Relaxed structures: GaTe

In GaTe, one Ga atom in 27 was replaced by Al, In or Sn. All runs used one cell of 54 atoms, in which the atoms and the lattice relaxed.

Al substituting for Ga in GaTe (Fm-3m), 1 in 27, relaxed in r2SCAN:
{"group": "Fm-3m", "cell": {"a": 17.614}, "sites": [["Al", "4a", 0, 0, 0], ["Ga", "24e", 0, 0, 0.3351], ["Ga", "32f", 0.1666, 0.1666, 0.3334], ["Ga", "48h", 0, 0.1671, 0.1671], ["Te", "4b", 0, 0, 0.5], ["Te", "24e", 0, 0, 0.1609], ["Te", "32f", 0.166, 0.166, 0.166], ["Te", "48i", 0, 0.1678, 0.3322]]}

Al substituting for Ga in GaTe (Fm-3m), 1 in 27, relaxed in PBEsol:
{"group": "Fm-3m", "cell": {"a": 17.426}, "sites": [["Al", "4a", 0, 0, 0], ["Ga", "24e", 0, 0, 0.3343], ["Ga", "32f", 0.1667, 0.1667, 0.3333], ["Ga", "48h", 0, 0.167, 0.167], ["Te", "4b", 0, 0, 0.5], ["Te", "24e", 0, 0, 0.162], ["Te", "32f", 0.1663, 0.1663, 0.1663], ["Te", "48i", 0, 0.1673, 0.3327]]}

Al substituting for Ga in GaTe (Fm-3m), 1 in 27, relaxed in HSE06:
{"group": "Fm-3m", "cell": {"a": 17.59}, "sites": [["Al", "4a", 0, 0, 0], ["Ga", "24e", 0, 0, 0.3354], ["Ga", "32f", 0.1666, 0.1666, 0.3334], ["Ga", "48h", 0, 0.1672, 0.1672], ["Te", "4b", 0, 0, 0.5], ["Te", "24e", 0, 0, 0.1596], ["Te", "32f", 0.1653, 0.1653, 0.1653], ["Te", "48i", 0, 0.1688, 0.3312]]}

In substituting for Ga in GaTe (Fm-3m), 1 in 27, relaxed in r2SCAN:
{"group": "Fm-3m", "cell": {"a": 17.648}, "sites": [["Ga", "24e", 0, 0, 0.3352], ["Ga", "32f", 0.1668, 0.1668, 0.3332], ["Ga", "48h", 0, 0.1674, 0.1674], ["In", "4a", 0, 0, 0], ["Te", "4b", 0, 0, 0.5], ["Te", "24e", 0, 0, 0.1699], ["Te", "32f", 0.1663, 0.1663, 0.1663], ["Te", "48i", 0, 0.1666, 0.3334]]}

In substituting for Ga in GaTe (Fm-3m), 1 in 27, relaxed in PBEsol:
{"group": "Fm-3m", "cell": {"a": 17.465}, "sites": [["Ga", "24e", 0, 0, 0.3352], ["Ga", "32f", 0.1668, 0.1668, 0.3332], ["Ga", "48h", 0, 0.1672, 0.1672], ["In", "4a", 0, 0, 0], ["Te", "4b", 0, 0, 0.5], ["Te", "24e", 0, 0, 0.1705], ["Te", "32f", 0.1663, 0.1663, 0.1663], ["Te", "48i", 0, 0.1665, 0.3335]]}

In substituting for Ga in GaTe (Fm-3m), 1 in 27, relaxed in HSE06:
{"group": "Fm-3m", "cell": {"a": 17.618}, "sites": [["Ga", "24e", 0, 0, 0.3353], ["Ga", "32f", 0.1669, 0.1669, 0.3331], ["Ga", "48h", 0, 0.1674, 0.1674], ["In", "4a", 0, 0, 0], ["Te", "4b", 0, 0, 0.5], ["Te", "24e", 0, 0, 0.1696], ["Te", "32f", 0.1662, 0.1662, 0.1662], ["Te", "48i", 0, 0.1668, 0.3332]]}

Sn substituting for Ga in GaTe (Fm-3m), 1 in 27, relaxed in r2SCAN:
{"group": "Fm-3m", "cell": {"a": 17.662}, "sites": [["Ga", "24e", 0, 0, 0.3353], ["Ga", "32f", 0.1667, 0.1667, 0.3333], ["Ga", "48h", 0, 0.1673, 0.1673], ["Sn", "4a", 0, 0, 0], ["Te", "4b", 0, 0, 0.5], ["Te", "24e", 0, 0, 0.1721], ["Te", "32f", 0.1669, 0.1669, 0.1669], ["Te", "48i", 0, 0.1663, 0.3337]]}

Sn substituting for Ga in GaTe (Fm-3m), 1 in 27, relaxed in PBEsol:
{"group": "Fm-3m", "cell": {"a": 17.48}, "sites": [["Ga", "24e", 0, 0, 0.3357], ["Ga", "32f", 0.1667, 0.1667, 0.3333], ["Ga", "48h", 0, 0.1672, 0.1672], ["Sn", "4a", 0, 0, 0], ["Te", "4b", 0, 0, 0.5], ["Te", "24e", 0, 0, 0.1725], ["Te", "32f", 0.1668, 0.1668, 0.1668], ["Te", "48i", 0, 0.1663, 0.3337]]}

Sn substituting for Ga in GaTe (Fm-3m), 1 in 27, relaxed in HSE06:
{"group": "Fm-3m", "cell": {"a": 17.633}, "sites": [["Ga", "24e", 0, 0, 0.3353], ["Ga", "32f", 0.1668, 0.1668, 0.3332], ["Ga", "48h", 0, 0.1673, 0.1673], ["Sn", "4a", 0, 0, 0], ["Te", "4b", 0, 0, 0.5], ["Te", "24e", 0, 0, 0.1724], ["Te", "32f", 0.1669, 0.1669, 0.1669], ["Te", "48i", 0, 0.166, 0.334]]}
